Relaxed point defects in Se2BiSSb (P-6m2)

Each is one defect in a periodic cell, named by the atoms that it adds and removes. Nearby atoms may have rearranged, and its site needn't be the most stable one. Unless it was free, the lattice is the bulk crystal's, which may come from another functional.

One S vacancy (Bi14S13Sb14Se28, charge +2), relaxed in r2SCAN+rVV10:
69
Lattice="-8.0512 -6.9726 0 2.0128 -10.4589 0 -4.0256 0 20.9181" pbc="T T T"
Se -4.037 -13.971 1.845
Se -2.021 -10.487 1.844
Se -8.033 -6.983 1.821
Se -4.013 -6.946 1.812
Se -6.034 -10.341 1.873
Se 0.165 -7.068 1.901
Se -2.165 -3.584 1.918
Bi -6.017 -8.091 3.398
Bi -5.986 -15.134 3.48
Bi -4.006 -11.601 3.473
Bi -0.008 -11.611 3.474
Bi -2.006 -8.148 3.457
Bi -4.072 -4.665 3.485
Bi 0.007 -4.652 3.526
S -6.129 -12.762 5.336
S -1.994 -12.707 5.313
S -8.054 -9.352 5.319
S -3.949 -9.327 5.298
S -0.078 -9.306 5.325
S -1.94 -5.776 5.321
Sb -2.013 -10.448 6.929
Sb -6.064 -10.506 7.025
Sb -0.02 -6.929 7.033
Sb -1.952 -3.47 7.03
Sb -4.023 -14.031 7.134
Sb -7.958 -6.917 7.07
Sb -4.117 -6.931 7.057
Se -4.04 -11.814 8.538
Se -2.239 -7.989 8.514
Se -1.793 -1.008 8.514
Se -6.027 -15.114 8.646
Se -8.038 -11.577 8.597
Se -6.022 -8.106 8.618
Se -4.043 -4.634 8.63
Se -6.039 -15.076 12.314
Se -8.05 -11.6 12.319
Se -4.024 -11.584 12.301
Se -10.067 -8.113 12.292
Se -6.049 -8.107 12.315
Se -2.007 -8.109 12.293
Se -4.024 -4.617 12.309
Sb -2.014 -10.456 13.842
Sb -4.023 -6.973 13.849
Sb -8.053 -13.94 13.861
Sb -6.036 -10.458 13.869
Sb -8.054 -6.968 13.85
Sb -6.033 -3.484 13.855
Sb -2.015 -3.482 13.858
S -8.058 -16.27 15.62
S -6.044 -12.783 15.6
S -8.051 -9.298 15.6
S -4.03 -9.294 15.596
S -6.044 -5.81 15.588
S -2.022 -5.809 15.6
S -4.039 -2.328 15.6
Bi -8.051 -11.627 17.447
Bi -10.066 -8.142 17.445
Bi -6.034 -8.142 17.447
Bi -4.023 -11.628 17.451
Bi -2.013 -8.139 17.456
Bi -8.048 -4.655 17.452
Bi -4.024 -4.657 17.461
Se -8.05 -13.969 19.075
Se -10.068 -10.489 19.081
Se -6.044 -10.481 19.071
Se -2.014 -10.484 19.076
Se -8.058 -7 19.067
Se -4.038 -6.997 19.092
Se -6.038 -3.503 19.088

One S vacancy (Bi14S13Sb14Se28, charge -2), loosely relaxed in r2SCAN+rVV10:
69
Lattice="-8.0512 -6.9726 0 2.0128 -10.4589 0 -4.0256 0 20.9181" pbc="T T T"
Se -4.021 -13.961 1.824
Se -5.996 -10.509 1.843
Se -2.006 -10.451 1.82
Se -8.088 -6.969 1.768
Se -4.035 -7.007 1.777
Se -0.016 -6.996 1.826
Se -2.026 -3.563 1.846
Bi -1.934 -8.139 3.442
Bi -6.057 -7.882 3.414
Bi 0.048 -4.7 3.419
Bi -5.803 -15.267 3.508
Bi -4.058 -11.565 3.51
Bi -4.188 -4.733 3.454
Bi -2.078 -1.247 3.456
S -1.964 -12.86 5.228
S -0.007 -9.273 5.232
S -5.965 -12.767 5.262
S -8.128 -9.313 5.297
S -4.052 -9.28 5.288
S -1.946 -5.801 5.324
Sb -1.893 -3.44 6.894
Sb -5.924 -10.549 6.982
Sb -2.098 -10.337 7.043
Sb -0.099 -6.977 6.996
Sb -3.92 -14.357 7.141
Sb -8.067 -6.921 7.093
Sb -4.435 -6.615 7.055
Se -8.024 -11.612 8.538
Se -1.948 -1.091 8.509
Se -5.997 -15.153 8.641
Se -4.024 -11.361 8.63
Se -1.861 -8.164 8.587
Se -6.09 -8.037 8.565
Se -3.948 -4.643 8.75
Se -6.03 -15.07 12.322
Se -8.054 -11.575 12.312
Se -4.038 -11.613 12.306
Se -10.073 -8.111 12.304
Se -6.027 -8.119 12.314
Se -2.025 -8.105 12.309
Se -4.027 -4.619 12.331
Sb -8.05 -13.958 13.877
Sb -6.043 -10.458 13.851
Sb -2.003 -10.468 13.852
Sb -8.045 -6.97 13.87
Sb -4.016 -6.984 13.868
Sb -6.043 -3.48 13.868
Sb -2.008 -3.487 13.863
S -8.059 -16.265 15.595
S -6.069 -12.793 15.622
S -8.052 -9.283 15.612
S -4.031 -9.303 15.62
S -6.07 -5.827 15.627
S -2.023 -5.813 15.615
S -4.031 -2.314 15.62
Bi -8.056 -11.619 17.482
Bi -4.031 -11.627 17.459
Bi -10.063 -8.142 17.475
Bi -6.029 -8.131 17.475
Bi -2.015 -8.129 17.472
Bi -8.046 -4.649 17.48
Bi -4.029 -4.643 17.485
Se -8.063 -13.961 19.103
Se -10.081 -10.483 19.123
Se -6.046 -10.489 19.098
Se -2.025 -10.481 19.084
Se -8.058 -6.999 19.1
Se -4.031 -6.987 19.116
Se -6.038 -3.506 19.115

One S vacancy (Bi14S13Sb14Se28, charge -1, atomic moments summing to 0.6 μB), loosely relaxed in r2SCAN+rVV10:
69
Lattice="-8.0512 -6.9726 0 2.0128 -10.4589 0 -4.0256 0 20.9181" pbc="T T T"
Se -4.032 -13.933 1.823
Se -2.013 -10.463 1.83
Se -8.088 -6.993 1.768
Se -4.022 -7.006 1.768
Se -6.028 -10.43 1.89
Se 0.088 -7.037 1.893
Se -2.068 -3.604 1.881
Bi -6.04 -7.97 3.383
Bi -4.126 -4.691 3.447
Bi -5.888 -15.213 3.485
Bi -4.032 -11.583 3.53
Bi -1.975 -8.156 3.464
Bi 0.037 -4.69 3.518
Bi -2.063 -1.211 3.469
S -1.974 -12.853 5.226
S -0.018 -9.279 5.229
S -5.98 -12.775 5.269
S -8.121 -9.322 5.29
S -4.045 -9.269 5.28
S -1.973 -5.799 5.303
Sb -1.906 -3.441 6.928
Sb -5.933 -10.534 7.022
Sb -0.086 -6.99 7.02
Sb -4.409 -6.647 7.018
Sb -3.934 -14.329 7.093
Sb -2.091 -10.345 7.066
Sb -8.026 -6.916 7.069
Se -8.023 -11.611 8.548
Se -1.932 -1.089 8.495
Se -6.005 -15.15 8.616
Se -4.03 -11.394 8.628
Se -1.873 -8.158 8.593
Se -6.082 -8.03 8.568
Se -3.978 -4.648 8.706
Se -6.035 -15.072 12.325
Se -8.051 -11.587 12.318
Se -4.029 -11.606 12.317
Se -10.069 -8.109 12.31
Se -6.034 -8.113 12.319
Se -2.023 -8.105 12.314
Se -4.026 -4.618 12.335
Sb -8.052 -13.946 13.87
Sb -6.039 -10.461 13.86
Sb -2.01 -10.465 13.855
Sb -8.045 -6.973 13.868
Sb -4.018 -6.983 13.87
Sb -6.042 -3.484 13.871
Sb -2.012 -3.484 13.864
S -8.058 -16.265 15.605
S -6.061 -12.789 15.615
S -8.053 -9.29 15.61
S -4.031 -9.297 15.614
S -6.061 -5.82 15.622
S -2.025 -5.812 15.616
S -4.034 -2.32 15.616
Bi -8.051 -11.62 17.469
Bi -4.027 -11.624 17.46
Bi -10.064 -8.138 17.457
Bi -6.035 -8.135 17.464
Bi -2.013 -8.13 17.466
Bi -8.048 -4.648 17.466
Bi -4.026 -4.647 17.475
Se -8.059 -13.963 19.089
Se -10.074 -10.477 19.097
Se -6.045 -10.486 19.088
Se -2.02 -10.483 19.076
Se -8.061 -6.997 19.08
Se -4.032 -6.993 19.098
Se -6.043 -3.504 19.097

One Se vacancy (Bi14S14Sb14Se27, charge +2), relaxed in r2SCAN+rVV10:
69
Lattice="-8.0512 -6.9726 0 2.0128 -10.4589 0 -4.0256 0 20.9181" pbc="T T T"
Se -4.005 -14.028 1.834
Se -6.026 -10.473 1.756
Se -2.004 -10.455 1.767
Se -8.108 -6.976 1.824
Se -4.028 -6.999 1.773
Se 0.027 -6.964 1.818
Se -2.019 -3.495 1.781
Bi 0.044 -4.65 3.336
Bi -4.075 -11.607 3.403
Bi -0.015 -11.585 3.352
Bi -1.995 -8.18 3.41
Bi -6.008 -8.102 3.41
Bi -4.039 -4.685 3.363
Bi -6.039 -15.103 3.521
S -6.031 -12.724 5.245
S -6.023 -5.856 5.249
S -4.038 -9.303 5.298
S -0.039 -9.302 5.277
S -2.278 -12.92 5.476
S -8.04 -9.02 5.471
S -1.745 -5.929 5.476
Sb -8.056 -7.062 7.004
Sb -0.097 -6.909 7.034
Sb -3.933 -13.875 7.053
Sb -5.996 -10.488 7.064
Sb -2.008 -10.403 7.075
Sb -4.088 -7.007 7.059
Sb -2.013 -3.472 7.202
Se -8.092 -11.595 8.633
Se -3.986 -11.588 8.61
Se -6.034 -8.151 8.585
Se -2.045 -8.083 8.592
Se -4.022 -4.593 8.622
Se -2.008 -1.156 8.62
Se -6.039 -15.081 12.292
Se -8.048 -11.592 12.326
Se -4.023 -11.593 12.324
Se -10.067 -8.112 12.325
Se -6.034 -8.112 12.324
Se -2.013 -8.109 12.321
Se -4.019 -4.626 12.326
Sb -8.044 -13.947 13.866
Sb -6.034 -10.458 13.872
Sb -2.01 -10.455 13.87
Sb -8.051 -6.966 13.865
Sb -4.021 -6.976 13.87
Sb -6.041 -3.492 13.864
Sb -2.009 -3.487 13.873
S -8.05 -16.268 15.608
S -6.041 -12.792 15.608
S -8.055 -9.298 15.611
S -4.03 -9.3 15.612
S -6.049 -5.811 15.608
S -2.017 -5.814 15.613
S -4.031 -2.329 15.609
Bi -6.03 -8.142 17.45
Bi -8.045 -11.629 17.45
Bi -4.016 -11.627 17.454
Bi -10.057 -8.139 17.45
Bi -2.008 -8.14 17.457
Bi -8.045 -4.654 17.458
Bi -4.02 -4.656 17.452
Se -8.054 -13.969 19.083
Se -10.064 -10.483 19.07
Se -6.039 -10.485 19.073
Se -2.01 -10.484 19.08
Se -8.049 -6.999 19.075
Se -4.028 -7 19.08
Se -6.039 -3.51 19.079

One Se vacancy (Bi14S14Sb14Se27, charge +1, atomic moments summing to 0.5 μB), loosely relaxed in r2SCAN+rVV10:
69
Lattice="-8.0512 -6.9726 0 2.0128 -10.4589 0 -4.0256 0 20.9181" pbc="T T T"
Se -3.977 -14.021 1.842
Se -6.037 -10.492 1.812
Se -1.991 -10.496 1.815
Se -4.032 -7.013 1.793
Se -2.008 -3.495 1.811
Se -8.133 -7.031 1.864
Se 0.011 -6.948 1.856
Bi -4.057 -11.623 3.436
Bi -1.992 -8.175 3.414
Bi -4.021 -4.691 3.366
Bi 0.029 -4.602 3.448
Bi -6.055 -15.101 3.502
Bi -0.01 -11.618 3.453
Bi -6.04 -8.127 3.457
S -6.04 -12.778 5.256
S -4.047 -9.298 5.3
S -0.011 -9.292 5.273
S -6.018 -5.819 5.281
S -2.261 -12.938 5.449
S -8.027 -9.096 5.398
S -1.765 -5.962 5.468
Sb -3.967 -13.925 7.042
Sb -6.045 -10.432 7.025
Sb -0.074 -6.948 7.021
Sb -2.024 -10.443 7.085
Sb -4.065 -6.994 7.055
Sb -8.026 -6.868 7.074
Sb -1.991 -3.435 7.151
Se -8.081 -11.594 8.594
Se -4.024 -11.575 8.574
Se -6.048 -8.08 8.574
Se -2.032 -8.123 8.587
Se -4.015 -4.597 8.589
Se -1.995 -1.111 8.604
Se -6.034 -15.082 12.265
Se -8.05 -11.587 12.321
Se -4.021 -11.59 12.319
Se -10.066 -8.115 12.319
Se -6.032 -8.117 12.321
Se -2.017 -8.11 12.319
Se -4.016 -4.627 12.32
Sb -8.039 -13.949 13.843
Sb -8.048 -6.971 13.846
Sb -6.037 -3.491 13.844
Sb -6.032 -10.463 13.871
Sb -2.006 -10.462 13.866
Sb -4.021 -6.977 13.868
Sb -2.009 -3.49 13.871
S -8.054 -16.266 15.597
S -6.041 -12.791 15.599
S -8.056 -9.291 15.601
S -4.03 -9.302 15.608
S -6.051 -5.809 15.599
S -2.01 -5.817 15.601
S -4.041 -2.333 15.602
Bi -8.043 -11.623 17.441
Bi -10.06 -8.136 17.44
Bi -6.03 -8.137 17.444
Bi -8.044 -4.652 17.447
Bi -4.019 -4.655 17.447
Bi -4.018 -11.625 17.453
Bi -2.006 -8.139 17.454
Se -8.054 -13.964 19.07
Se -10.064 -10.481 19.062
Se -6.042 -10.481 19.069
Se -2.01 -10.484 19.077
Se -8.055 -7 19.063
Se -4.028 -6.999 19.076
Se -6.039 -3.514 19.073

One Bi vacancy (Bi13S14Sb14Se28, charge -3), loosely relaxed in r2SCAN+rVV10:
69
Lattice="-8.0512 -6.9726 0 2.0128 -10.4589 0 -4.0256 0 20.9181" pbc="T T T"
Se -6.04 -10.502 1.788
Se -1.972 -10.452 1.789
Se -4.054 -6.981 1.784
Se -1.999 -3.525 1.839
Se -4.061 -13.959 1.852
Se 0.055 -7.045 1.888
Se -8.027 -6.947 1.85
Bi -4.016 -11.713 3.365
Bi -6.104 -8.089 3.363
Bi -1.925 -8.099 3.382
Bi 0.017 -4.777 3.392
Bi -4.124 -4.599 3.389
Bi -1.908 -1.105 3.38
S -2.036 -12.787 5.262
S -8.05 -9.282 5.277
S -2.005 -5.817 5.281
S -5.993 -12.679 5.366
S -4.035 -9.29 5.392
S -0.132 -9.339 5.365
S -5.943 -5.877 5.373
Sb -5.99 -10.563 6.939
Sb -4.026 -13.897 7.04
Sb -1.939 -10.375 6.965
Sb -8.008 -6.993 7.032
Sb -0.027 -6.997 7.034
Sb -4.126 -6.938 6.959
Sb -2.001 -3.491 7.012
Se -6.033 -15.09 8.582
Se -4.123 -11.65 8.616
Se -8.119 -11.638 8.574
Se -1.887 -8.161 8.618
Se -6.05 -8.005 8.606
Se -4.019 -4.545 8.587
Se -1.938 -1.163 8.577
Se -6.037 -15.08 12.316
Se -8.051 -11.594 12.32
Se -4.023 -11.586 12.321
Se -10.066 -8.105 12.321
Se -6.037 -8.11 12.323
Se -2.02 -8.104 12.32
Se -4.022 -4.621 12.319
Sb -8.048 -13.943 13.876
Sb -6.031 -10.453 13.875
Sb -2.01 -10.458 13.875
Sb -8.052 -6.97 13.874
Sb -4.017 -6.975 13.876
Sb -6.034 -3.49 13.871
Sb -2.006 -3.492 13.875
S -8.058 -16.267 15.631
S -6.048 -12.789 15.63
S -8.055 -9.294 15.637
S -4.034 -9.293 15.626
S -6.055 -5.8 15.632
S -2.019 -5.812 15.625
S -4.033 -2.325 15.629
Bi -8.053 -11.626 17.488
Bi -4.019 -11.615 17.486
Bi -10.069 -8.131 17.486
Bi -6.033 -8.128 17.488
Bi -2.015 -8.134 17.519
Bi -4.027 -4.654 17.489
Bi -8.061 -4.641 17.493
Se -8.057 -13.96 19.14
Se -10.07 -10.477 19.107
Se -6.045 -10.478 19.104
Se -2.019 -10.486 19.135
Se -8.058 -6.995 19.107
Se -4.035 -6.988 19.14
Se -6.043 -3.502 19.107

One Bi vacancy (Bi13S14Sb14Se28, charge -1), loosely relaxed in r2SCAN+rVV10:
69
Lattice="-8.0512 -6.9726 0 2.0128 -10.4589 0 -4.0256 0 20.9181" pbc="T T T"
Se -6.036 -10.506 1.797
Se -1.952 -10.429 1.811
Se -4.068 -6.898 1.778
Se -1.992 -3.566 1.828
Se -4.079 -13.96 1.9
Se -7.997 -6.921 1.857
Se 0.115 -7.123 2.031
Bi -6.102 -8.086 3.316
Bi -1.894 -1.126 3.334
Bi -4.017 -11.697 3.359
Bi -1.968 -8.085 3.398
Bi 0.012 -4.781 3.411
Bi -4.113 -4.569 3.37
S -2.01 -12.664 5.326
S -7.967 -9.285 5.344
S -2.003 -5.781 5.329
S -6.003 -12.665 5.45
S -0.275 -9.429 5.369
S -5.949 -5.801 5.451
S -3.947 -9.41 5.551
Sb -1.983 -10.437 6.934
Sb -6.028 -10.549 6.965
Sb -0.033 -6.995 7.047
Sb -4.159 -6.894 7.034
Sb -1.993 -3.528 6.992
Sb -4.033 -13.913 7.057
Sb -7.993 -6.993 7.057
Se -2.043 -1.121 8.524
Se -5.994 -15.005 8.596
Se -8.174 -11.695 8.599
Se -3.899 -11.514 8.567
Se -1.9 -8.32 8.573
Se -6.113 -7.949 8.646
Se -4 -4.577 8.592
Se -6.041 -15.084 12.311
Se -8.05 -11.59 12.321
Se -4.035 -11.598 12.305
Se -10.059 -8.105 12.299
Se -6.038 -8.118 12.325
Se -2.02 -8.101 12.308
Se -4.026 -4.623 12.316
Sb -2.013 -10.461 13.843
Sb -8.05 -13.945 13.864
Sb -6.035 -10.461 13.868
Sb -8.053 -6.972 13.863
Sb -4.022 -6.977 13.866
Sb -6.039 -3.496 13.86
Sb -2.012 -3.49 13.863
S -8.071 -16.27 15.604
S -6.054 -12.797 15.613
S -8.056 -9.298 15.616
S -4.025 -9.298 15.606
S -6.055 -5.807 15.611
S -2.023 -5.804 15.607
S -4.038 -2.325 15.606
Bi -8.05 -11.625 17.464
Bi -4.019 -11.623 17.455
Bi -10.062 -8.135 17.454
Bi -6.03 -8.135 17.471
Bi -2.014 -8.131 17.487
Bi -4.027 -4.653 17.471
Bi -8.055 -4.647 17.468
Se -8.058 -13.968 19.104
Se -10.073 -10.477 19.083
Se -6.043 -10.484 19.081
Se -2.02 -10.482 19.086
Se -8.055 -7.004 19.084
Se -4.034 -6.99 19.118
Se -6.046 -3.504 19.085

One Bi vacancy (Bi13S14Sb14Se28, charge -2, atomic moments summing to 0.7 μB), relaxed in r2SCAN+rVV10:
69
Lattice="-8.0512 -6.9726 0 2.0128 -10.4589 0 -4.0256 0 20.9181" pbc="T T T"
Se -6.031 -10.499 1.806
Se -1.959 -10.444 1.824
Se -4.055 -6.959 1.79
Se -1.99 -3.542 1.841
Se -4.065 -13.954 1.882
Se -8.024 -6.933 1.86
Se 0.104 -7.095 1.98
Bi -6.104 -8.079 3.347
Bi -4.018 -11.704 3.381
Bi -1.935 -8.093 3.409
Bi 0.022 -4.782 3.401
Bi -4.118 -4.593 3.376
Bi -1.897 -1.113 3.375
S -2.023 -12.762 5.276
S -0.166 -9.37 5.341
S -8.016 -9.285 5.302
S -2.004 -5.796 5.3
S -5.997 -12.671 5.411
S -4.017 -9.329 5.445
S -5.94 -5.833 5.403
Sb -4.032 -13.9 7.037
Sb -6.011 -10.538 6.96
Sb -1.959 -10.402 6.956
Sb -8.009 -6.989 7.026
Sb -0.037 -7.001 7.023
Sb -4.127 -6.921 6.995
Sb -1.996 -3.493 6.988
Se -6.016 -15.05 8.569
Se -8.149 -11.673 8.57
Se -4.052 -11.595 8.589
Se -1.905 -8.207 8.6
Se -6.079 -7.973 8.613
Se -4.013 -4.557 8.569
Se -1.955 -1.152 8.554
Se -6.04 -15.083 12.315
Se -8.05 -11.593 12.318
Se -4.029 -11.591 12.318
Se -10.067 -8.106 12.312
Se -6.037 -8.115 12.32
Se -2.02 -8.104 12.315
Se -4.025 -4.623 12.315
Sb -8.051 -13.945 13.869
Sb -6.036 -10.458 13.87
Sb -2.013 -10.458 13.864
Sb -8.055 -6.974 13.867
Sb -4.022 -6.976 13.869
Sb -6.038 -3.491 13.865
Sb -2.011 -3.491 13.866
S -8.063 -16.269 15.62
S -6.05 -12.792 15.622
S -8.06 -9.298 15.627
S -4.031 -9.296 15.619
S -6.056 -5.805 15.621
S -2.022 -5.811 15.617
S -4.038 -2.327 15.618
Bi -8.053 -11.627 17.48
Bi -4.021 -11.618 17.478
Bi -10.068 -8.134 17.478
Bi -6.032 -8.133 17.48
Bi -2.015 -8.134 17.505
Bi -4.028 -4.656 17.484
Bi -8.057 -4.644 17.486
Se -8.057 -13.965 19.123
Se -10.072 -10.479 19.098
Se -6.047 -10.481 19.096
Se -2.02 -10.485 19.115
Se -8.059 -6.998 19.096
Se -4.037 -6.992 19.13
Se -6.045 -3.505 19.1

One Sb vacancy (Bi14S14Sb13Se28, charge -3), relaxed in r2SCAN+rVV10:
69
Lattice="-8.0512 -6.9726 0 2.0128 -10.4589 0 -4.0256 0 20.9181" pbc="T T T"
Se -4.053 -13.968 1.848
Se -6.016 -10.467 1.843
Se -2.016 -10.501 1.83
Se -8.051 -6.98 1.843
Se -4.074 -6.984 1.838
Se -1.975 -3.49 1.842
Se 0.007 -7.027 1.852
Bi -6.05 -15.119 3.537
Bi -4.029 -11.625 3.457
Bi -6.048 -8.125 3.516
Bi -1.97 -8.147 3.511
Bi -4.04 -4.691 3.511
Bi -0.017 -4.612 3.539
Bi -1.994 -1.159 3.503
S -2.007 -5.812 5.209
S -6.021 -12.803 5.279
S -1.985 -12.751 5.297
S -8.1 -9.326 5.27
S -4.07 -9.301 5.288
S -0.027 -9.254 5.262
S -5.973 -5.813 5.27
Sb -7.988 -13.974 7.107
Sb -4.135 -14 7.121
Sb -1.917 -10.52 7.094
Sb -6.032 -10.332 7.108
Sb -4.101 -7.015 7.096
Sb -2.023 -3.391 7.094
Se -6.061 -14.977 8.623
Se -4.026 -11.58 8.566
Se -8.073 -11.526 8.621
Se -5.918 -8.153 8.618
Se -1.928 -8.12 8.623
Se -4.104 -4.689 8.614
Se -2.115 -1.227 8.605
Se -6.035 -15.083 12.278
Se -8.049 -11.593 12.284
Se -4.022 -11.594 12.283
Se -10.062 -8.105 12.277
Se -6.041 -8.108 12.277
Se -2.011 -8.108 12.281
Se -4.022 -4.621 12.285
Sb -8.046 -13.948 13.833
Sb -6.031 -10.457 13.836
Sb -2.005 -10.462 13.835
Sb -8.047 -6.972 13.832
Sb -4.024 -6.975 13.834
Sb -6.035 -3.491 13.836
Sb -2.006 -3.484 13.837
S -8.057 -16.265 15.604
S -6.042 -12.784 15.597
S -8.056 -9.301 15.605
S -4.03 -9.299 15.597
S -6.042 -5.812 15.601
S -2.021 -5.811 15.594
S -4.031 -2.324 15.597
Bi -8.051 -11.619 17.448
Bi -4.025 -11.622 17.453
Bi -10.064 -8.136 17.45
Bi -6.037 -8.137 17.452
Bi -2.011 -8.135 17.454
Bi -4.027 -4.652 17.455
Bi -8.049 -4.65 17.453
Se -8.053 -13.968 19.082
Se -10.067 -10.48 19.081
Se -6.044 -10.483 19.082
Se -2.015 -10.481 19.084
Se -8.054 -6.996 19.081
Se -4.031 -6.994 19.087
Se -6.041 -3.507 19.086

One Sb vacancy (Bi14S14Sb13Se28, charge -1), loosely relaxed in r2SCAN+rVV10:
69
Lattice="-8.0512 -6.9726 0 2.0128 -10.4589 0 -4.0256 0 20.9181" pbc="T T T"
Se -2.029 -10.521 1.849
Se -5.999 -10.449 1.846
Se -8.036 -6.992 1.836
Se -4.029 -13.964 1.856
Se 0.021 -7.035 1.88
Se -4.038 -6.924 1.922
Se -1.968 -3.526 1.891
Bi -4.04 -11.617 3.444
Bi -6.05 -15.124 3.483
Bi -1.962 -8.157 3.549
Bi -6.036 -8.116 3.512
Bi 0.002 -4.615 3.53
Bi -1.978 -1.155 3.492
Bi -4.039 -4.654 3.564
S -2.013 -5.834 5.18
S -6.007 -12.846 5.333
S -1.935 -12.696 5.336
S -8.149 -9.336 5.288
S -4.062 -9.263 5.272
S 0.02 -9.267 5.29
S -5.92 -5.866 5.353
Sb -2.029 -3.421 7.02
Sb -7.977 -14.002 7.097
Sb -4.177 -14.001 7.098
Sb -1.946 -10.511 7.059
Sb -6.055 -10.303 7.126
Sb -4.131 -6.983 7.091
Se -4.067 -11.565 8.547
Se -2.146 -1.263 8.512
Se -6.095 -15.015 8.579
Se -8.057 -11.467 8.59
Se -5.971 -8.065 8.554
Se -1.902 -8.146 8.601
Se -4.089 -4.717 8.588
Se -6.038 -15.089 12.3
Se -8.048 -11.6 12.29
Se -4.024 -11.599 12.293
Se -10.056 -8.103 12.297
Se -6.046 -8.107 12.292
Se -2.013 -8.107 12.289
Se -4.027 -4.621 12.292
Sb -8.05 -13.947 13.841
Sb -6.033 -10.463 13.838
Sb -2.012 -10.465 13.839
Sb -8.05 -6.974 13.847
Sb -4.025 -6.974 13.833
Sb -6.039 -3.494 13.845
Sb -2.008 -3.488 13.842
S -8.064 -16.268 15.603
S -6.049 -12.788 15.593
S -8.06 -9.309 15.601
S -4.038 -9.299 15.593
S -6.039 -5.81 15.599
S -2.022 -5.809 15.594
S -4.028 -2.32 15.592
Bi -4.022 -11.622 17.449
Bi -10.059 -8.137 17.449
Bi -4.022 -4.648 17.45
Bi -8.047 -11.623 17.451
Bi -6.036 -8.135 17.453
Bi -2.008 -8.135 17.451
Bi -8.047 -4.653 17.454
Se -8.056 -13.972 19.081
Se -10.067 -10.483 19.077
Se -6.04 -10.48 19.079
Se -2.019 -10.481 19.075
Se -8.055 -6.997 19.083
Se -4.032 -6.99 19.078
Se -6.044 -3.507 19.079

One Sb vacancy (Bi14S14Sb13Se28, charge -2, atomic moments summing to 0.7 μB), relaxed in r2SCAN+rVV10:
69
Lattice="-8.0512 -6.9726 0 2.0128 -10.4589 0 -4.0256 0 20.9181" pbc="T T T"
Se -2.018 -10.508 1.84
Se -6.012 -10.45 1.849
Se -8.038 -6.983 1.849
Se -4.04 -13.969 1.858
Se -4.059 -6.968 1.88
Se 0.022 -7.032 1.866
Se -1.971 -3.507 1.863
Bi -6.047 -15.12 3.513
Bi -4.03 -11.619 3.452
Bi -1.966 -8.156 3.529
Bi -6.042 -8.119 3.522
Bi -4.038 -4.674 3.538
Bi -0.006 -4.612 3.528
Bi -1.987 -1.157 3.498
S -2.004 -5.824 5.204
S -6.01 -12.815 5.302
S -1.97 -12.732 5.3
S -8.125 -9.334 5.273
S -4.057 -9.281 5.278
S -0.004 -9.266 5.274
S -5.947 -5.833 5.313
Sb -7.976 -13.992 7.092
Sb -4.151 -13.993 7.102
Sb -1.932 -10.506 7.074
Sb -6.052 -10.325 7.11
Sb -4.118 -6.992 7.086
Sb -2.029 -3.402 7.05
Se -4.051 -11.567 8.546
Se -6.068 -14.978 8.606
Se -8.07 -11.506 8.589
Se -5.931 -8.12 8.584
Se -1.915 -8.13 8.599
Se -4.091 -4.694 8.593
Se -2.158 -1.258 8.578
Se -6.035 -15.086 12.288
Se -8.049 -11.597 12.29
Se -4.023 -11.596 12.288
Se -10.057 -8.104 12.286
Se -6.043 -8.108 12.286
Se -2.014 -8.108 12.286
Se -4.024 -4.622 12.289
Sb -8.049 -13.949 13.839
Sb -6.033 -10.46 13.839
Sb -2.009 -10.464 13.838
Sb -8.048 -6.972 13.84
Sb -4.025 -6.974 13.835
Sb -6.037 -3.492 13.84
Sb -2.009 -3.485 13.84
S -8.061 -16.269 15.604
S -6.046 -12.787 15.597
S -8.059 -9.305 15.604
S -4.034 -9.301 15.596
S -6.041 -5.811 15.602
S -2.021 -5.811 15.595
S -4.031 -2.324 15.597
Bi -8.05 -11.622 17.455
Bi -4.025 -11.622 17.455
Bi -10.062 -8.137 17.455
Bi -6.036 -8.137 17.456
Bi -2.01 -8.136 17.458
Bi -8.049 -4.652 17.458
Bi -4.025 -4.651 17.457
Se -8.055 -13.97 19.083
Se -10.068 -10.482 19.082
Se -6.043 -10.482 19.081
Se -2.018 -10.482 19.082
Se -8.055 -6.998 19.083
Se -4.033 -6.992 19.084
Se -6.044 -3.507 19.083

One interstitial S atom (Bi14S15Sb14Se28, charge -2), loosely relaxed in r2SCAN+rVV10:
71
Lattice="-8.0512 -6.9726 0 2.0128 -10.4589 0 -4.0256 0 20.9181" pbc="T T T"
Se -4.033 -13.988 1.775
Se -6.068 -10.491 1.774
Se -2.013 -10.485 1.779
Se -8.064 -6.991 1.773
Se -4.009 -7.016 1.791
Se -0.015 -6.979 1.802
Se -2.042 -3.52 1.808
Bi -6.038 -15.118 3.403
Bi -4.033 -11.628 3.374
Bi -0.002 -11.611 3.411
Bi -6.053 -8.151 3.397
Bi -2.012 -8.142 3.42
Bi -4.026 -4.667 3.412
Bi -0.013 -4.654 3.434
S -6.04 -12.793 5.21
S -2.009 -12.772 5.194
S -4.075 -9.308 5.2
S -2.023 -5.827 5.173
S -8.054 -9.261 5.262
S 0.037 -9.321 5.275
S -6.103 -5.855 5.281
Sb -8.045 -13.893 6.987
Sb -4.059 -13.933 6.978
Sb -2.01 -10.512 6.97
Sb -6.013 -10.446 6.982
Sb -8.044 -6.977 6.991
Sb -3.989 -7.031 6.994
Sb -2.077 -3.5 6.99
Se -6.034 -15.003 8.5
Se -8.073 -11.569 8.54
Se -4.023 -11.608 8.537
Se -5.961 -8.14 8.512
Se -1.979 -8.13 8.54
Se -4.055 -4.653 8.533
Se -2.114 -1.206 8.508
S -8.127 -6.974 10.425
Se -6.031 -14.591 12.323
Se -5.608 -8.336 12.306
Se -2.39 -1.359 12.371
Se -3.988 -11.614 12.51
Se -8.107 -11.511 12.453
Se -1.925 -8.103 12.462
Se -4.066 -4.698 12.456
Sb -8.011 -6.932 12.758
Sb -8.041 -13.892 14.013
Sb -1.993 -10.487 14.042
Sb -6.026 -10.44 14.012
Sb -3.989 -7.01 14.006
Sb -6.037 -3.465 14.009
Sb -2.055 -3.485 14.016
S -8.014 -16.232 15.694
S -8.067 -9.294 15.688
S -6.005 -5.832 15.721
S -6.007 -12.754 15.752
S -4.059 -9.325 15.751
S -2.006 -5.814 15.77
S -4.039 -2.298 15.774
Bi -8.054 -11.572 17.514
Bi -1.963 -8.152 17.526
Bi -10.025 -8.123 17.479
Bi -6.043 -8.118 17.481
Bi -8.044 -4.662 17.463
Bi -4.047 -4.686 17.534
Bi -4.022 -11.622 17.617
Se -8.035 -13.97 19.125
Se -10.052 -10.446 19.133
Se -8.053 -6.971 19.128
Se -4.033 -7.016 19.145
Se -6.053 -10.46 19.174
Se -1.965 -10.481 19.164
Se -6.044 -3.535 19.17
